Relaxed structures from a DFT study of the reaction N2H4 → NHNH2* + H* (dissociative adsorption) on Ru(0001), with a quarter layer of O in hcp hollows (2×2)

They can include metastable forms and reference structures, such as a clean host or a free molecule. Learned potentials proposed many of the starting structures, and made any amorphous part.

A slab (H4N2O4Ru64), relaxed in r2SCAN+rVV10 with the first 32 atoms held:
74
Lattice="10.788 0 0 -5.394 9.3427 0 0 0 22.5" pbc="T T F"
Ru 0 1.557 6
Ru 2.697 1.557 6
Ru 5.394 1.557 6
Ru 8.091 1.557 6
Ru -1.348 3.893 6
Ru 1.349 3.893 6
Ru 4.046 3.893 6
Ru 6.743 3.893 6
Ru -2.697 6.229 6
Ru 0 6.229 6
Ru 2.697 6.229 6
Ru 5.394 6.229 6
Ru -4.045 8.564 6
Ru -1.348 8.564 6
Ru 1.349 8.564 6
Ru 4.046 8.564 6
Ru 1.349 0.779 8.126
Ru 4.045 0.779 8.126
Ru 6.743 0.779 8.126
Ru 9.44 0.779 8.126
Ru 0 3.114 8.126
Ru 2.697 3.114 8.126
Ru 5.394 3.114 8.126
Ru 8.091 3.114 8.126
Ru -1.348 5.45 8.126
Ru 1.349 5.45 8.126
Ru 4.046 5.45 8.126
Ru 6.743 5.45 8.126
Ru -2.697 7.786 8.126
Ru 0 7.786 8.126
Ru 2.697 7.786 8.126
Ru 5.394 7.786 8.126
Ru -0.004 1.561 10.217
Ru 5.39 1.559 10.216
Ru -2.7 6.231 10.217
Ru 2.691 6.231 10.215
Ru 2.694 1.53 10.276
Ru 8.088 1.529 10.278
Ru -1.326 3.912 10.279
Ru 1.321 3.911 10.278
Ru 4.067 3.905 10.274
Ru 6.717 3.906 10.277
Ru -0.003 6.2 10.279
Ru 5.392 6.207 10.273
Ru -4.028 8.579 10.276
Ru -1.374 8.58 10.277
Ru 1.369 8.581 10.278
Ru 4.023 8.579 10.275
Ru 2.691 3.116 12.273
Ru 8.091 3.116 12.275
Ru 4.114 5.391 12.349
Ru -0.002 7.786 12.276
Ru 5.387 7.781 12.333
Ru 1.431 0.745 12.361
Ru 3.965 0.734 12.371
Ru 6.82 0.733 12.372
Ru 9.354 0.745 12.363
Ru -0.002 3.215 12.374
Ru 5.392 3.207 12.37
Ru -1.276 5.41 12.378
Ru 1.27 5.41 12.38
Ru 6.668 5.395 12.359
Ru -2.69 7.88 12.36
Ru 2.685 7.876 12.361
O 0.007 1.567 13.51
O 5.392 1.559 13.5
O -2.717 6.241 13.516
O 2.716 6.237 13.516
N 5.373 7.596 14.51
H 4.818 6.772 14.735
H 6.321 7.373 14.81
H -0.051 0.157 15.083
H 3.912 8.765 15.158
N 4.896 8.64 15.398

A slab (H4N2O4Ru64), relaxed in r2SCAN+rVV10 with the first 32 atoms held:
74
Lattice="10.788 0 0 -5.394 9.3427 0 0 0 22.5" pbc="T T F"
Ru 0 1.557 6
Ru 2.697 1.557 6
Ru 5.394 1.557 6
Ru 8.091 1.557 6
Ru -1.348 3.893 6
Ru 1.349 3.893 6
Ru 4.046 3.893 6
Ru 6.743 3.893 6
Ru -2.697 6.229 6
Ru 0 6.229 6
Ru 2.697 6.229 6
Ru 5.394 6.229 6
Ru -4.045 8.564 6
Ru -1.348 8.564 6
Ru 1.349 8.564 6
Ru 4.046 8.564 6
Ru 1.349 0.779 8.126
Ru 4.045 0.779 8.126
Ru 6.743 0.779 8.126
Ru 9.44 0.779 8.126
Ru 0 3.114 8.126
Ru 2.697 3.114 8.126
Ru 5.394 3.114 8.126
Ru 8.091 3.114 8.126
Ru -1.348 5.45 8.126
Ru 1.349 5.45 8.126
Ru 4.046 5.45 8.126
Ru 6.743 5.45 8.126
Ru -2.697 7.786 8.126
Ru 0 7.786 8.126
Ru 2.697 7.786 8.126
Ru 5.394 7.786 8.126
Ru -0.005 1.561 10.219
Ru 5.391 1.559 10.216
Ru -2.7 6.231 10.217
Ru 2.691 6.232 10.217
Ru 2.694 1.529 10.276
Ru 8.088 1.53 10.277
Ru -1.326 3.912 10.277
Ru 1.321 3.91 10.276
Ru 4.067 3.906 10.274
Ru 6.717 3.906 10.275
Ru -0.003 6.2 10.279
Ru 5.391 6.207 10.273
Ru -4.028 8.579 10.279
Ru -1.374 8.579 10.278
Ru 1.37 8.581 10.279
Ru 4.022 8.58 10.28
Ru 2.691 3.116 12.272
Ru 8.09 3.117 12.273
Ru 4.114 5.39 12.349
Ru -0.003 7.786 12.276
Ru 5.388 7.784 12.333
Ru 1.432 0.745 12.359
Ru 3.965 0.735 12.371
Ru 6.819 0.734 12.371
Ru 9.351 0.745 12.365
Ru -0.002 3.217 12.372
Ru 5.392 3.207 12.369
Ru -1.277 5.41 12.378
Ru 1.269 5.408 12.378
Ru 6.668 5.393 12.356
Ru -2.689 7.881 12.361
Ru 2.685 7.88 12.365
O 0.004 1.57 13.506
O 5.391 1.56 13.501
O -2.718 6.24 13.519
O 2.713 6.234 13.51
N 5.387 7.561 14.521
H 4.672 6.861 14.71
H 6.295 7.142 14.727
H 0.047 0.181 14.922
N 5.099 8.684 15.38
H 5.611 8.565 16.249

A slab (H4N2O4Ru64), relaxed in r2SCAN+rVV10 with the first 32 atoms held:
74
Lattice="10.788 0 0 -5.394 9.3427 0 0 0 22.5" pbc="T T F"
Ru 0 1.557 6
Ru 2.697 1.557 6
Ru 5.394 1.557 6
Ru 8.091 1.557 6
Ru -1.348 3.893 6
Ru 1.349 3.893 6
Ru 4.046 3.893 6
Ru 6.743 3.893 6
Ru -2.697 6.229 6
Ru 0 6.229 6
Ru 2.697 6.229 6
Ru 5.394 6.229 6
Ru -4.045 8.564 6
Ru -1.348 8.564 6
Ru 1.349 8.564 6
Ru 4.046 8.564 6
Ru 1.349 0.779 8.126
Ru 4.045 0.779 8.126
Ru 6.743 0.779 8.126
Ru 9.44 0.779 8.126
Ru 0 3.114 8.126
Ru 2.697 3.114 8.126
Ru 5.394 3.114 8.126
Ru 8.091 3.114 8.126
Ru -1.348 5.45 8.126
Ru 1.349 5.45 8.126
Ru 4.046 5.45 8.126
Ru 6.743 5.45 8.126
Ru -2.697 7.786 8.126
Ru 0 7.786 8.126
Ru 2.697 7.786 8.126
Ru 5.394 7.786 8.126
Ru -0.004 1.562 10.216
Ru 5.389 1.561 10.217
Ru -2.702 6.23 10.219
Ru 2.691 6.23 10.218
Ru 2.692 1.531 10.277
Ru 8.089 1.532 10.276
Ru -1.327 3.91 10.279
Ru 1.323 3.908 10.279
Ru 4.068 3.91 10.278
Ru 6.713 3.907 10.277
Ru -0.005 6.205 10.279
Ru 5.389 6.199 10.276
Ru -4.024 8.582 10.275
Ru -1.373 8.577 10.279
Ru 1.366 8.579 10.272
Ru 4.022 8.581 10.273
Ru 2.696 3.116 12.275
Ru 8.085 3.118 12.273
Ru 0.001 7.786 12.33
Ru 5.392 7.785 12.271
Ru 2.712 7.881 12.349
Ru 1.424 0.736 12.371
Ru 3.958 0.742 12.362
Ru 6.825 0.748 12.355
Ru 9.359 0.736 12.369
Ru -0.003 3.208 12.371
Ru 5.389 3.202 12.378
Ru -1.28 5.396 12.367
Ru 1.27 5.396 12.365
Ru 4.117 5.408 12.377
Ru 6.65 5.402 12.371
Ru -2.713 7.88 12.361
O 5.391 1.538 13.519
O -0.004 1.56 13.502
O -2.719 6.234 13.507
O 2.68 6.248 13.51
N 0.194 7.867 14.518
H 1.173 7.651 14.694
H 0.042 8.848 14.76
H -1.509 6.905 14.938
N -0.577 6.968 15.338
H -0.652 7.36 16.272

A slab (H4N2O4Ru64), relaxed in r2SCAN+rVV10 with the first 32 atoms held:
74
Lattice="10.788 0 0 -5.394 9.3427 0 0 0 22.5" pbc="T T F"
Ru 0 1.557 6
Ru 2.697 1.557 6
Ru 5.394 1.557 6
Ru 8.091 1.557 6
Ru -1.348 3.893 6
Ru 1.348 3.893 6
Ru 4.045 3.893 6
Ru 6.743 3.893 6
Ru -2.697 6.228 6
Ru 0 6.228 6
Ru 2.697 6.228 6
Ru 5.394 6.228 6
Ru -4.045 8.564 6
Ru -1.348 8.564 6
Ru 1.348 8.564 6
Ru 4.045 8.564 6
Ru 1.348 0.779 8.126
Ru 4.045 0.779 8.126
Ru 6.743 0.779 8.126
Ru 9.44 0.779 8.126
Ru 0 3.114 8.126
Ru 2.697 3.114 8.126
Ru 5.394 3.114 8.126
Ru 8.091 3.114 8.126
Ru -1.348 5.45 8.126
Ru 1.348 5.45 8.126
Ru 4.045 5.45 8.126
Ru 6.743 5.45 8.126
Ru -2.697 7.786 8.126
Ru 0 7.786 8.126
Ru 2.697 7.786 8.126
Ru 5.394 7.786 8.126
Ru -0.004 1.562 10.218
Ru 5.39 1.56 10.216
Ru -2.7 6.231 10.217
Ru 2.69 6.231 10.215
Ru 2.694 1.53 10.276
Ru 8.088 1.529 10.278
Ru -1.326 3.913 10.278
Ru 1.321 3.91 10.277
Ru 4.067 3.905 10.274
Ru 6.717 3.906 10.276
Ru -0.003 6.2 10.279
Ru 5.392 6.207 10.273
Ru -4.028 8.58 10.276
Ru -1.374 8.58 10.278
Ru 1.369 8.582 10.278
Ru 4.023 8.579 10.275
Ru 2.691 3.116 12.272
Ru 8.091 3.116 12.274
Ru 4.113 5.392 12.349
Ru -0.002 7.786 12.276
Ru 5.387 7.78 12.333
Ru 1.43 0.746 12.36
Ru 3.964 0.734 12.371
Ru 6.819 0.734 12.372
Ru 9.354 0.746 12.364
Ru -0.002 3.216 12.374
Ru 5.391 3.207 12.37
Ru -1.277 5.411 12.379
Ru 1.27 5.41 12.379
Ru 6.668 5.394 12.358
Ru -2.691 7.881 12.361
Ru 2.685 7.878 12.362
O 0.006 1.569 13.509
O 5.391 1.56 13.5
O -2.719 6.241 13.516
O 2.716 6.237 13.516
N 5.37 7.586 14.508
H 4.77 6.793 14.73
H 6.306 7.309 14.802
H 0.04 0.147 15.083
H 3.976 8.818 15.186
N 4.957 8.649 15.406

A slab (O4Ru64), relaxed in r2SCAN+rVV10 with the first 32 atoms held:
68
Lattice="10.788 0 0 -5.394 9.3427 0 0 0 22.5" pbc="T T F"
Ru 0 1.557 6
Ru 2.697 1.557 6
Ru 5.394 1.557 6
Ru 8.091 1.557 6
Ru -1.348 3.893 6
Ru 1.348 3.893 6
Ru 4.045 3.893 6
Ru 6.743 3.893 6
Ru -2.697 6.228 6
Ru 0 6.228 6
Ru 2.697 6.228 6
Ru 5.394 6.228 6
Ru -4.045 8.564 6
Ru -1.348 8.564 6
Ru 1.348 8.564 6
Ru 4.045 8.564 6
Ru 1.348 0.779 8.126
Ru 4.045 0.779 8.126
Ru 6.743 0.779 8.126
Ru 9.44 0.779 8.126
Ru 0 3.114 8.126
Ru 2.697 3.114 8.126
Ru 5.394 3.114 8.126
Ru 8.091 3.114 8.126
Ru -1.348 5.45 8.126
Ru 1.348 5.45 8.126
Ru 4.045 5.45 8.126
Ru 6.743 5.45 8.126
Ru -2.697 7.786 8.126
Ru 0 7.786 8.126
Ru 2.697 7.786 8.126
Ru 5.394 7.786 8.126
Ru -0.007 1.561 10.219
Ru 5.394 1.562 10.218
Ru 0.009 6.217 10.245
Ru 2.693 6.223 10.218
Ru 5.378 6.218 10.246
Ru 2.694 1.534 10.277
Ru 8.09 1.535 10.27
Ru -1.33 3.903 10.255
Ru 1.322 3.916 10.281
Ru 4.069 3.918 10.281
Ru 6.719 3.902 10.254
Ru -2.701 6.231 10.255
Ru -4.037 8.574 10.263
Ru -1.361 8.573 10.263
Ru 1.36 8.581 10.283
Ru 4.03 8.58 10.283
Ru 2.695 3.123 12.278
Ru 8.085 3.204 12.314
Ru -2.7 7.847 12.307
Ru -0.05 7.757 12.278
Ru 5.44 7.758 12.279
Ru 1.427 0.728 12.364
Ru 3.963 0.727 12.363
Ru 6.818 0.737 12.373
Ru 9.36 0.737 12.375
Ru 0.029 3.172 12.366
Ru 5.36 3.173 12.367
Ru -1.348 5.419 12.392
Ru 1.241 5.394 12.369
Ru 4.147 5.394 12.371
Ru 6.736 5.419 12.391
Ru 2.694 7.875 12.366
O 0.008 1.537 13.499
O 5.38 1.537 13.499
O 2.694 6.221 13.464
O -2.698 4.685 13.707

A slab (H4N2O4Ru64), relaxed in r2SCAN+rVV10 with the first 32 atoms held:
74
Lattice="10.788 0 0 -5.394 9.3427 0 0 0 22.5" pbc="T T F"
Ru 0 1.557 6
Ru 2.697 1.557 6
Ru 5.394 1.557 6
Ru 8.091 1.557 6
Ru -1.348 3.893 6
Ru 1.349 3.893 6
Ru 4.046 3.893 6
Ru 6.743 3.893 6
Ru -2.697 6.229 6
Ru 0 6.229 6
Ru 2.697 6.229 6
Ru 5.394 6.229 6
Ru -4.045 8.564 6
Ru -1.348 8.564 6
Ru 1.349 8.564 6
Ru 4.046 8.564 6
Ru 1.349 0.779 8.126
Ru 4.045 0.779 8.126
Ru 6.743 0.779 8.126
Ru 9.44 0.779 8.126
Ru 0 3.114 8.126
Ru 2.697 3.114 8.126
Ru 5.394 3.114 8.126
Ru 8.091 3.114 8.126
Ru -1.348 5.45 8.126
Ru 1.349 5.45 8.126
Ru 4.046 5.45 8.126
Ru 6.743 5.45 8.126
Ru -2.697 7.786 8.126
Ru 0 7.786 8.126
Ru 2.697 7.786 8.126
Ru 5.394 7.786 8.126
Ru 0.002 1.554 10.222
Ru 5.388 1.571 10.226
Ru -2.707 6.227 10.225
Ru 2.692 6.229 10.217
Ru 2.703 1.539 10.262
Ru 8.097 1.532 10.266
Ru -1.324 3.897 10.265
Ru 1.321 3.907 10.27
Ru 4.063 3.911 10.262
Ru 6.718 3.911 10.264
Ru 0.001 6.202 10.269
Ru 5.389 6.199 10.28
Ru -4.025 8.567 10.259
Ru -1.38 8.585 10.255
Ru 1.371 8.578 10.27
Ru 4.016 8.579 10.27
Ru 1.368 0.763 12.321
Ru 2.703 3.122 12.267
Ru 8.083 3.119 12.264
Ru -1.267 5.387 12.346
Ru -0.005 7.791 12.291
Ru 5.392 7.803 12.293
Ru 6.837 0.747 12.35
Ru 9.36 0.725 12.372
Ru 3.967 0.756 12.43
Ru 0.002 3.205 12.37
Ru 5.394 3.199 12.365
Ru 1.263 5.399 12.361
Ru 4.1 5.395 12.404
Ru 6.686 5.395 12.405
Ru -2.705 7.872 12.428
Ru 2.698 7.876 12.365
H 5.388 6.332 13.419
O -0.017 1.565 13.519
O 5.472 1.589 13.529
O -2.636 6.151 13.537
O 2.637 6.233 13.514
N -1.824 8.846 14.038
N -0.609 8.143 14.365
H -0.819 7.292 14.887
H 0.022 8.747 14.89
H -2.336 9.134 14.87

A slab (H4N2O4Ru64), relaxed in r2SCAN+rVV10 with the first 32 atoms held:
74
Lattice="10.788 0 0 -5.394 9.3427 0 0 0 22.5" pbc="T T F"
Ru 0 1.557 6
Ru 2.697 1.557 6
Ru 5.394 1.557 6
Ru 8.091 1.557 6
Ru -1.348 3.893 6
Ru 1.348 3.893 6
Ru 4.045 3.893 6
Ru 6.743 3.893 6
Ru -2.697 6.228 6
Ru 0 6.228 6
Ru 2.697 6.228 6
Ru 5.394 6.228 6
Ru -4.045 8.564 6
Ru -1.348 8.564 6
Ru 1.348 8.564 6
Ru 4.045 8.564 6
Ru 1.348 0.779 8.126
Ru 4.045 0.779 8.126
Ru 6.743 0.779 8.126
Ru 9.44 0.779 8.126
Ru 0 3.114 8.126
Ru 2.697 3.114 8.126
Ru 5.394 3.114 8.126
Ru 8.091 3.114 8.126
Ru -1.348 5.45 8.126
Ru 1.348 5.45 8.126
Ru 4.045 5.45 8.126
Ru 6.743 5.45 8.126
Ru -2.697 7.786 8.126
Ru 0 7.786 8.126
Ru 2.697 7.786 8.126
Ru 5.394 7.786 8.126
Ru 0.005 1.556 10.221
Ru 5.388 1.568 10.226
Ru -2.706 6.229 10.225
Ru 2.695 6.231 10.214
Ru 2.703 1.538 10.266
Ru 8.096 1.534 10.268
Ru -1.325 3.903 10.265
Ru 1.325 3.911 10.271
Ru 4.066 3.908 10.269
Ru 6.714 3.91 10.274
Ru 0.001 6.2 10.263
Ru 5.392 6.198 10.262
Ru -4.027 8.566 10.276
Ru -1.384 8.584 10.251
Ru 1.371 8.58 10.265
Ru 4.016 8.584 10.267
Ru 6.833 0.744 12.347
Ru 2.697 3.11 12.271
Ru 8.089 3.118 12.267
Ru -1.272 5.389 12.349
Ru -0.002 7.789 12.277
Ru 5.355 7.766 12.29
Ru 9.357 0.737 12.372
Ru 1.367 0.794 12.364
Ru 3.976 0.75 12.437
Ru 0 3.218 12.367
Ru 5.391 3.211 12.372
Ru 1.276 5.404 12.361
Ru 4.128 5.408 12.367
Ru 6.67 5.404 12.376
Ru 2.705 7.879 12.358
Ru -2.685 7.858 12.482
H -4.205 8.524 13.37
O -0.052 1.62 13.529
O 5.478 1.597 13.529
O 2.696 6.234 13.503
O -2.666 6.104 13.553
N -1.741 8.819 14.06
N -0.515 8.14 14.368
H -0.695 7.293 14.906
H 0.127 8.757 14.863
H -2.251 9.095 14.897
